Relaxed point defects in ZrO2 (P21/c)

Each is one defect in a periodic cell, named by the atoms that it adds and removes. Nearby atoms may have rearranged, and its site needn't be the most stable one. Unless it was free, the lattice is the bulk crystal's, which may come from another functional.

I in place of one O atom (IO47Zr24, charge +1), loosely relaxed in r2SCAN:
72
Lattice="6.0163 -5.2254 -5.2712 6.0163 5.2254 -5.2712 3.4307 0 10.5131" pbc="T T T"
O 8.527 0.856 -7.087
Zr 10.251 -0.209 -6.83
Zr 7.298 -2.789 -6.373
Zr 7.363 2.397 -6.413
O 9.046 -1.729 -6.107
O 10.823 1.356 -5.387
O 6.252 -1.266 -5.151
O 11.337 -1.25 -5.177
O 6.283 3.955 -5.224
O 8.072 -3.485 -4.417
O 8.04 1.799 -4.421
Zr 9.818 -2.383 -4.197
Zr 9.779 2.815 -4.152
Zr 6.906 0.218 -3.76
Zr 12.049 0.232 -3.753
O 8.634 -0.864 -3.468
O 5.394 -3.823 -2.787
O 5.337 1.355 -2.77
O 10.445 1.299 -2.736
O 10.966 -1.36 -2.553
O 5.8 3.829 -2.616
O 5.756 -1.248 -2.545
O 12.779 0.698 -1.784
O 7.602 0.776 -1.778
O 2.452 0.9 -1.811
Zr 14.581 -0.244 -1.616
Zr 4.169 -0.101 -1.553
Zr 9.396 -0.238 -1.543
Zr 6.547 2.4 -1.167
I 7.453 -4.81 -1.083
Zr 11.723 2.276 -1.145
Zr 6.255 -2.479 -1.024
O 8.537 3.204 -0.988
O 3.078 -1.739 -0.852
O 8.162 -1.803 -0.847
O 4.938 1.348 -0.164
O 10.117 1.198 -0.11
O 10.518 -1.312 0.075
O 5.291 -1.116 0.118
O 12.411 1.729 0.804
O 7.23 1.867 0.805
Zr 9.039 2.814 1.033
Zr 8.895 -2.391 1.12
O 7.017 -3.177 1.154
Zr 0.88 0.17 1.398
Zr 11.199 0.183 1.499
Zr 6.134 0.308 1.47
O 7.895 -0.691 1.708
O 7.833 4.39 1.705
O 2.711 -0.791 1.817
O 12.959 -0.848 1.756
O 9.596 -3.871 2.476
O 4.505 1.322 2.487
O 9.643 1.359 2.493
O 5.161 -1.464 2.636
O 10.101 -1.345 2.719
O 10.152 3.882 2.671
O 6.738 0.795 3.475
Zr 3.87 -0.356 3.686
Zr 8.534 -0.197 3.712
Zr 5.638 2.436 4.159
O 7.43 -1.827 4.349
O 7.412 3.417 4.368
O 9.191 -3.982 5.093
O 4.128 1.217 5.13
O 9.204 1.264 5.107
O 4.71 -1.315 5.345
O 6.375 1.789 6.091
Zr 8.087 -2.386 6.337
Zr 8.114 2.816 6.32
Zr 5.198 0.244 6.766
O 6.93 -0.82 7.023

I in place of one O atom (IO47Zr24, charge -1), loosely relaxed in r2SCAN:
72
Lattice="6.0163 -5.2254 -5.2712 6.0163 5.2254 -5.2712 3.4307 0 10.5131" pbc="T T T"
O 8.556 0.877 -7.121
Zr 10.337 -0.198 -6.822
Zr 7.349 -2.84 -6.412
Zr 7.362 2.367 -6.412
O 9.096 -1.718 -6.113
O 10.669 1.252 -5.278
O 11.466 -1.287 -5.206
O 6.251 3.951 -5.201
O 6.298 -1.312 -5.128
O 8.236 -3.703 -4.733
O 8.018 1.78 -4.489
Zr 9.881 -2.397 -4.266
Zr 9.742 2.798 -4.1
Zr 12.043 0.204 -3.774
Zr 6.905 0.228 -3.747
O 8.642 -0.841 -3.51
O 5.298 -3.867 -2.778
O 5.328 1.363 -2.78
O 10.475 1.314 -2.71
O 10.998 -1.347 -2.576
O 5.859 3.879 -2.581
O 5.729 -1.262 -2.467
I 8.298 -3.401 -2.025
O 2.524 0.95 -1.963
O 7.739 1.008 -1.954
O 12.843 0.825 -1.855
Zr 14.571 -0.226 -1.597
Zr 9.354 -0.251 -1.548
Zr 4.174 -0.137 -1.531
Zr 6.521 2.407 -1.162
Zr 11.691 2.296 -1.102
Zr 6.107 -2.683 -0.902
O 3.031 -1.718 -0.832
O 8.244 3.509 -0.783
O 7.867 -1.206 -0.479
O 4.976 1.314 -0.205
O 10.092 1.202 -0.118
O 10.506 -1.356 0.054
O 5.179 -1.174 0.206
O 7.32 1.692 0.743
O 12.422 1.681 0.802
O 7.118 -3.383 0.875
Zr 8.91 -2.354 1.079
Zr 8.993 2.806 1.099
Zr 0.847 0.176 1.436
Zr 6.191 0.19 1.468
Zr 11.22 0.175 1.506
O 12.958 -0.897 1.768
O 7.799 4.35 1.761
O 2.576 -0.908 1.931
O 7.785 -0.981 2.004
O 4.735 1.279 2.396
O 9.601 -3.876 2.468
O 9.646 1.319 2.498
O 5.075 -1.44 2.741
O 10.147 -1.343 2.707
O 10.122 3.88 2.71
O 6.905 0.867 3.443
Zr 3.608 -0.437 3.747
Zr 8.571 -0.258 3.779
Zr 5.67 2.363 4.095
O 7.375 3.473 4.385
O 7.372 -1.769 4.492
O 9.196 -3.96 5.108
O 4.175 1.135 5.139
O 9.205 1.252 5.125
O 4.607 -1.393 5.399
O 6.418 1.728 6.018
Zr 8.105 2.811 6.319
Zr 8.106 -2.382 6.383
Zr 5.198 0.211 6.739
O 6.898 -0.879 7.055

I in place of one O atom (IO47Zr24, atomic moments summing to 0.8 μB), loosely relaxed in r2SCAN:
72
Lattice="6.0163 -5.2254 -5.2712 6.0163 5.2254 -5.2712 3.4307 0 10.5131" pbc="T T T"
O 8.532 0.86 -7.086
Zr 10.256 -0.217 -6.828
Zr 7.3 -2.792 -6.371
Zr 7.358 2.401 -6.415
O 9.047 -1.729 -6.113
O 10.829 1.349 -5.397
O 6.256 -1.265 -5.157
O 11.338 -1.253 -5.17
O 6.283 3.957 -5.214
O 8.073 -3.487 -4.414
O 8.046 1.798 -4.428
Zr 9.833 -2.383 -4.188
Zr 9.798 2.812 -4.167
Zr 6.91 0.22 -3.765
Zr 12.051 0.241 -3.752
O 8.638 -0.862 -3.477
O 5.402 -3.822 -2.787
O 5.336 1.35 -2.771
O 10.429 1.301 -2.747
O 5.758 -1.253 -2.561
O 5.802 3.826 -2.605
O 10.974 -1.335 -2.547
O 12.771 0.722 -1.79
O 7.595 0.752 -1.79
O 2.449 0.896 -1.808
Zr 14.562 -0.234 -1.606
Zr 4.173 -0.105 -1.561
Zr 9.397 -0.235 -1.546
I 7.477 -4.822 -1.078
Zr 6.559 2.385 -1.141
Zr 6.267 -2.489 -1.043
O 8.507 3.168 -0.98
O 8.174 -1.806 -0.857
O 3.07 -1.739 -0.863
O 4.909 1.337 -0.153
O 10.111 1.198 -0.11
O 10.523 -1.303 0.077
O 5.29 -1.125 0.081
O 12.414 1.724 0.806
O 7.229 1.842 0.813
Zr 9.017 2.815 1.026
O 7.028 -3.177 1.126
Zr 8.898 -2.38 1.12
Zr 0.887 0.17 1.407
Zr 11.201 0.194 1.498
Zr 6.077 0.284 1.507
O 7.906 -0.684 1.709
O 7.824 4.396 1.716
O 2.725 -0.806 1.808
O 12.964 -0.845 1.756
O 9.586 -3.863 2.487
O 4.48 1.384 2.514
O 9.649 1.366 2.495
O 5.247 -1.488 2.571
O 10.116 -1.342 2.721
O 10.134 3.892 2.686
O 6.73 0.795 3.49
Zr 3.887 -0.381 3.66
Zr 8.528 -0.198 3.702
Zr 5.667 -2.912 4.123
Zr 5.623 2.434 4.165
O 7.426 -1.812 4.359
O 7.409 3.421 4.374
O 9.19 -3.981 5.1
O 4.138 1.226 5.15
O 9.202 1.266 5.106
O 4.729 -1.323 5.373
O 6.382 1.79 6.101
Zr 8.081 -2.382 6.329
Zr 8.115 2.814 6.326
Zr 5.18 0.242 6.763
O 6.926 -0.82 7.022

I in place of one O atom (IO47Zr24, charge +1), loosely relaxed in HSE06:
72
Lattice="6.0163 -5.2254 -5.2712 6.0163 5.2254 -5.2712 3.4307 0 10.5131" pbc="T T T"
O 8.531 0.862 -7.096
Zr 10.249 -0.207 -6.833
Zr 7.303 -2.789 -6.37
Zr 7.365 2.398 -6.412
O 9.043 -1.723 -6.099
O 10.831 1.361 -5.391
O 11.331 -1.246 -5.175
O 6.275 3.955 -5.221
O 6.245 -1.269 -5.146
O 8.079 -3.495 -4.428
O 8.046 1.79 -4.431
Zr 9.818 -2.382 -4.202
Zr 9.775 2.812 -4.158
Zr 6.907 0.215 -3.758
Zr 12.051 0.232 -3.752
O 8.631 -0.871 -3.46
O 5.405 -3.823 -2.791
O 5.346 1.355 -2.775
O 10.455 1.299 -2.74
O 5.793 3.83 -2.611
O 10.958 -1.361 -2.55
O 5.749 -1.249 -2.538
O 12.784 0.706 -1.794
O 7.608 0.783 -1.79
O 2.458 0.906 -1.822
Zr 14.58 -0.243 -1.621
Zr 4.168 -0.1 -1.557
Zr 9.395 -0.237 -1.548
Zr 6.548 2.398 -1.166
I 7.44 -4.816 -1.078
Zr 11.727 2.275 -1.139
Zr 6.255 -2.475 -1.017
O 8.524 3.215 -0.974
O 8.157 -1.793 -0.834
O 3.072 -1.732 -0.845
O 4.945 1.348 -0.169
O 10.126 1.198 -0.113
O 10.51 -1.311 0.078
O 5.285 -1.116 0.121
O 12.417 1.723 0.795
O 7.233 1.858 0.795
Zr 9.035 2.813 1.029
O 7.025 -3.186 1.142
Zr 8.893 -2.388 1.12
Zr 0.882 0.169 1.397
Zr 11.201 0.183 1.501
Zr 6.136 0.308 1.471
O 7.889 -0.697 1.72
O 7.827 4.383 1.714
O 12.954 -0.855 1.767
O 2.706 -0.801 1.826
O 9.606 -3.871 2.47
O 4.514 1.318 2.484
O 9.652 1.359 2.488
O 5.149 -1.463 2.643
O 10.093 -1.344 2.725
O 10.142 3.882 2.673
O 6.744 0.804 3.465
Zr 3.864 -0.354 3.687
Zr 8.532 -0.195 3.711
Zr 5.639 2.438 4.164
O 7.425 -1.82 4.36
O 7.406 3.426 4.379
O 9.204 -3.983 5.088
O 4.139 1.216 5.125
O 9.214 1.264 5.103
O 4.698 -1.315 5.345
O 6.382 1.783 6.082
Zr 8.086 -2.388 6.335
Zr 8.113 2.816 6.319
Zr 5.2 0.243 6.766
O 6.925 -0.826 7.033

I in place of one O atom (IO47Zr24, atomic moments summing to 0.7 μB), loosely relaxed in HSE06:
72
Lattice="6.0163 -5.2254 -5.2712 6.0163 5.2254 -5.2712 3.4307 0 10.5131" pbc="T T T"
O 8.535 0.864 -7.09
Zr 10.255 -0.214 -6.829
Zr 7.307 -2.79 -6.368
Zr 7.357 2.404 -6.413
O 9.047 -1.729 -6.106
O 10.842 1.359 -5.4
O 6.251 -1.268 -5.151
O 11.328 -1.244 -5.165
O 6.276 3.959 -5.207
O 8.08 -3.496 -4.418
O 8.052 1.787 -4.436
Zr 9.835 -2.381 -4.188
Zr 9.796 2.807 -4.176
Zr 6.91 0.216 -3.762
Zr 12.053 0.247 -3.748
O 8.634 -0.868 -3.468
O 5.417 -3.825 -2.789
O 5.341 1.347 -2.777
O 10.432 1.303 -2.75
O 5.753 -1.261 -2.555
O 5.795 3.825 -2.595
O 10.965 -1.33 -2.539
O 12.773 0.744 -1.799
O 7.593 0.754 -1.796
O 2.452 0.897 -1.812
Zr 14.556 -0.228 -1.61
Zr 4.172 -0.107 -1.568
Zr 9.396 -0.228 -1.548
I 7.473 -4.831 -1.071
Zr 6.553 2.377 -1.135
Zr 6.275 -2.488 -1.037
O 8.469 3.166 -0.957
O 3.064 -1.738 -0.858
O 8.171 -1.793 -0.844
O 4.914 1.332 -0.156
O 10.115 1.202 -0.11
O 10.517 -1.298 0.081
O 5.288 -1.129 0.072
O 12.42 1.722 0.8
O 7.221 1.83 0.816
Zr 9.004 2.813 1.028
O 7.047 -3.19 1.108
Zr 8.902 -2.374 1.12
Zr 0.892 0.167 1.407
Zr 11.205 0.199 1.5
Zr 6.074 0.272 1.515
O 7.904 -0.688 1.724
O 7.813 4.391 1.727
O 2.722 -0.822 1.813
O 12.959 -0.847 1.77
O 9.596 -3.86 2.483
O 4.511 1.391 2.501
O 9.658 1.368 2.492
O 5.26 -1.487 2.561
O 10.108 -1.34 2.73
O 10.119 3.894 2.692
O 6.735 0.797 3.492
Zr 3.875 -0.383 3.655
Zr 8.526 -0.197 3.705
Zr 5.656 -2.896 4.128
Zr 5.625 2.435 4.172
O 7.42 -1.802 4.374
O 7.401 3.436 4.389
O 9.206 -3.979 5.099
O 4.155 1.232 5.15
O 9.211 1.269 5.104
O 4.705 -1.322 5.384
O 6.39 1.788 6.098
Zr 8.079 -2.385 6.328
Zr 8.113 2.816 6.328
Zr 5.181 0.242 6.763
O 6.923 -0.823 7.03

I in place of one O atom (IO47Zr24, charge -1), loosely relaxed in HSE06:
72
Lattice="6.0163 -5.2254 -5.2712 6.0163 5.2254 -5.2712 3.4307 0 10.5131" pbc="T T T"
O 8.565 0.895 -7.132
Zr 10.355 -0.185 -6.817
Zr 7.363 -2.836 -6.409
Zr 7.368 2.369 -6.408
O 9.091 -1.704 -6.097
O 10.642 1.265 -5.267
O 11.453 -1.3 -5.199
O 6.24 3.959 -5.193
O 6.28 -1.305 -5.123
O 8.23 -3.696 -4.729
O 8.015 1.78 -4.491
Zr 9.875 -2.391 -4.271
Zr 9.738 2.802 -4.104
Zr 12.051 0.206 -3.792
Zr 6.911 0.228 -3.745
O 8.636 -0.842 -3.496
O 5.299 -3.867 -2.8
O 5.338 1.358 -2.787
O 10.49 1.318 -2.716
O 10.986 -1.346 -2.571
O 5.851 3.871 -2.584
O 5.721 -1.271 -2.466
I 8.316 -3.406 -2.039
O 2.535 0.959 -1.969
O 7.736 1.007 -1.954
O 12.853 0.835 -1.873
Zr 14.568 -0.224 -1.604
Zr 9.356 -0.244 -1.548
Zr 4.178 -0.148 -1.537
Zr 6.517 2.403 -1.163
Zr 11.698 2.287 -1.102
Zr 6.108 -2.705 -0.898
O 3.017 -1.7 -0.813
O 8.25 3.496 -0.778
O 7.89 -1.222 -0.487
O 4.978 1.313 -0.215
O 10.107 1.196 -0.119
O 10.495 -1.362 0.061
O 5.178 -1.178 0.212
O 7.32 1.681 0.732
O 12.434 1.668 0.783
O 7.123 -3.378 0.872
Zr 8.9 -2.342 1.084
Zr 8.99 2.799 1.101
Zr 0.843 0.178 1.443
Zr 6.187 0.197 1.469
Zr 11.233 0.172 1.517
O 12.953 -0.911 1.786
O 7.795 4.336 1.767
O 7.775 -0.977 2.006
O 2.563 -0.91 1.953
O 4.743 1.289 2.386
O 9.616 -3.874 2.456
O 9.661 1.32 2.492
O 10.132 -1.337 2.714
O 10.111 3.879 2.714
O 5.045 -1.439 2.76
O 6.917 0.887 3.424
Zr 3.597 -0.447 3.758
Zr 8.565 -0.253 3.777
Zr 5.678 2.366 4.096
O 7.368 3.49 4.4
O 7.362 -1.755 4.498
O 9.216 -3.96 5.098
O 4.195 1.119 5.125
O 9.214 1.255 5.119
O 4.593 -1.398 5.402
O 6.426 1.714 6.003
Zr 8.1 2.813 6.318
Zr 8.102 -2.382 6.375
Zr 5.204 0.212 6.745
O 6.888 -0.896 7.069
